Relaxed crystal structures

Ca2TaWN4 (P-6m2), relaxed in r2SCAN:
{"group": "P-6m2", "cell": {"a": 3.064, "c": 11.396}, "sites": [["Ta", "1c", "1/3", "2/3", 0], ["W", "1f", "2/3", "1/3", 0.5], ["Ca", "2g", 0, 0, 0.2488], ["N", "2i", "2/3", "1/3", 0.1114], ["N", "2h", "1/3", "2/3", 0.3917]]}

Ca2HfTaN4 (R-3m), relaxed in r2SCAN:
{"group": "R-3m", "cell": {"a": 3.221, "c": 33.333}, "sites": [["Ta", "3a", 0, 0, 0], ["Hf", "3b", 0, 0, 0.5], ["Ca", "6c", 0, 0, 0.2505], ["N", "6c", 0, 0, 0.368], ["N", "6c", 0, 0, 0.1305]]}

CaRhN (P42/mmc), relaxed in r2SCAN:
{"group": "P4_2/mmc", "cell": {"a": 3.736, "c": 6.937}, "sites": [["Ca", "2e", 0, 0, 0.25], ["Rh", "2b", 0.5, 0.5, 0], ["N", "2c", 0, 0.5, 0]]}

CaRuN (P42/mmc), relaxed in r2SCAN:
{"group": "P4_2/mmc", "cell": {"a": 3.755, "c": 6.696}, "sites": [["Ca", "2e", 0, 0, 0.25], ["Ru", "2b", 0.5, 0.5, 0], ["N", "2c", 0, 0.5, 0]]}

CaTaN2 (P4/nmm), relaxed in r2SCAN:
{"group": "P4/nmm", "origin": 2, "cell": {"a": 3.906, "c": 7.792}, "sites": [["Ca", "2c", 0.25, 0.25, 0.8587], ["Ta", "2c", 0.25, 0.25, 0.4075], ["N", "2c", 0.25, 0.25, 0.1615], ["N", "2b", 0.75, 0.25, 0.5]]}

CaHfN2 (P4/nmm), no spin, relaxed in r2SCAN:
{"group": "P4/nmm", "origin": 2, "cell": {"a": 3.931, "c": 8.127}, "sites": [["Ca", "2c", 0.25, 0.25, 0.8707], ["Hf", "2c", 0.25, 0.25, 0.4009], ["N", "2c", 0.25, 0.25, 0.1542], ["N", "2b", 0.75, 0.25, 0.5]]}

Ca2TiTaN4 (R-3m), relaxed in r2SCAN:
{"group": "R-3m", "cell": {"a": 3.145, "c": 32.984}, "sites": [["Ta", "3a", 0, 0, 0], ["Ti", "3b", 0, 0, 0.5], ["Ca", "6c", 0, 0, 0.248], ["N", "6c", 0, 0, 0.3689], ["N", "6c", 0, 0, 0.1327]]}

CaTaN2 (Pmmn), relaxed in r2SCAN:
{"group": "Pmmn", "origin": 2, "cell": {"a": 3.169, "b": 4.537, "c": 6.694}, "sites": [["Ta", "2a", 0.25, 0.25, 0.6175], ["Ca", "2a", 0.25, 0.25, 0.1194], ["N", "2b", 0.25, 0.75, 0.1737], ["N", "2b", 0.25, 0.75, 0.6094]]}
